Relaxed structures: I4/mmm In(101) on P4/nmm LaOCl(001)

5 cells of In(101) on 3 of LaOCl(001), with [1-3-1] along [110]; the film is strained by +4.7% and +1.0% in the plane and −4.7% along its normal. The learned potential PET-MAD placed the film on the substrate, for up to three pairs of terminations. DFT then relaxed up to 6 Å on each side of the interface, with the rest of the substrate held and the rest of the film rigid, and the same atoms of each slab alone.

The interface (Cl18In25La18O18), relaxed in r2SCAN+rVV10:
79
Lattice="4.0991 4.0991 0 -8.1982 4.0991 0 0 0 46.08" pbc="T T F"
Cl -6.15 4.102 6.847
Cl -2.051 4.102 6.847
Cl 2.048 4.102 6.847
La -4.096 2.049 8.261
La 0.003 2.049 8.261
La -4.096 6.148 8.261
O -2.045 2.05 9.472
O -8.193 4.1 9.475
O -4.094 4.1 9.475
O 0.005 4.1 9.475
O -6.144 6.149 9.472
O -2.045 6.149 9.472
La -6.146 4.101 10.682
La -2.047 4.101 10.682
La 2.052 4.101 10.682
Cl -4.099 2.05 12.035
Cl 0 2.05 12.035
Cl -4.099 6.149 12.035
Cl -6.149 4.099 13.838
Cl -2.05 4.099 13.838
Cl 2.05 4.099 13.838
La -4.099 2.05 15.169
La 0 2.05 15.169
La -4.099 6.149 15.169
O 0 0 16.381
O -2.05 2.05 16.381
O 2.05 2.05 16.381
O -4.099 4.099 16.381
O 0 4.099 16.381
O -2.05 6.149 16.381
La -6.149 4.099 17.593
La -2.05 4.099 17.593
La 2.05 4.099 17.593
Cl -4.099 2.05 18.924
Cl 0 2.05 18.924
Cl -4.099 6.149 18.924
Cl -6.149 4.099 20.727
Cl -2.05 4.099 20.727
Cl 2.05 4.099 20.727
La -0.001 2.049 22.061
La -4.1 6.148 22.061
La -0.001 6.148 22.059
O -2.052 2.048 23.27
O 2.048 2.048 23.27
O -4.1 4.097 23.27
O 0 4.099 23.27
O 4.098 4.098 23.27
O -2.05 6.148 23.27
La -6.151 4.1 24.486
La -2.05 4.098 24.479
La 2.05 4.096 24.485
Cl -0.006 2.049 25.832
Cl -4.1 6.144 25.83
Cl -0.001 6.145 25.84
In -0.823 2.925 29.048
In 2.462 3.719 28.987
In -6.526 4.482 28.985
In -3.25 5.314 29.049
In -4.079 2.082 29.081
In -0.144 1.161 31.621
In -5.082 6.099 31.631
In -2.587 3.656 31.707
In 0.696 4.45 31.672
In -1.791 6.938 31.681
In -2.146 1.884 34.214
In 1.133 2.703 34.214
In -4.605 4.343 34.214
In -1.326 5.163 34.214
In -3.785 7.622 34.214
In -4.037 2.417 36.732
In -0.758 3.237 36.732
In 2.522 4.057 36.732
In -6.497 4.877 36.732
In -3.217 5.697 36.732
In -0.187 1.333 39.363
In -5.925 2.973 39.363
In -2.646 3.793 39.363
In 0.633 4.612 39.363
In -5.106 6.252 39.363

The strained slab of I4/mmm In(101) alone (In25), relaxed in r2SCAN+rVV10:
25
Lattice="4.0991 4.0991 0 -8.1982 4.0991 0 0 0 24" pbc="T T F"
In -4.017 2.144 6.846
In -0.738 2.963 6.848
In 2.542 3.784 6.85
In -6.477 4.605 6.85
In -3.198 5.425 6.848
In -0.14 1.111 9.464
In -2.598 3.57 9.463
In 0.68 4.391 9.463
In -5.057 6.029 9.465
In -1.777 6.849 9.463
In -2.067 1.71 11.997
In 1.212 2.53 11.997
In -4.526 4.17 11.997
In -1.247 4.99 11.997
In -3.706 7.449 11.997
In -3.958 2.244 14.515
In -0.679 3.064 14.515
In 2.601 3.884 14.515
In -6.418 4.704 14.515
In -3.138 5.524 14.515
In -0.107 1.16 17.145
In -2.567 3.62 17.145
In 0.712 4.439 17.145
In -5.026 6.079 17.145
In -1.747 6.899 17.145
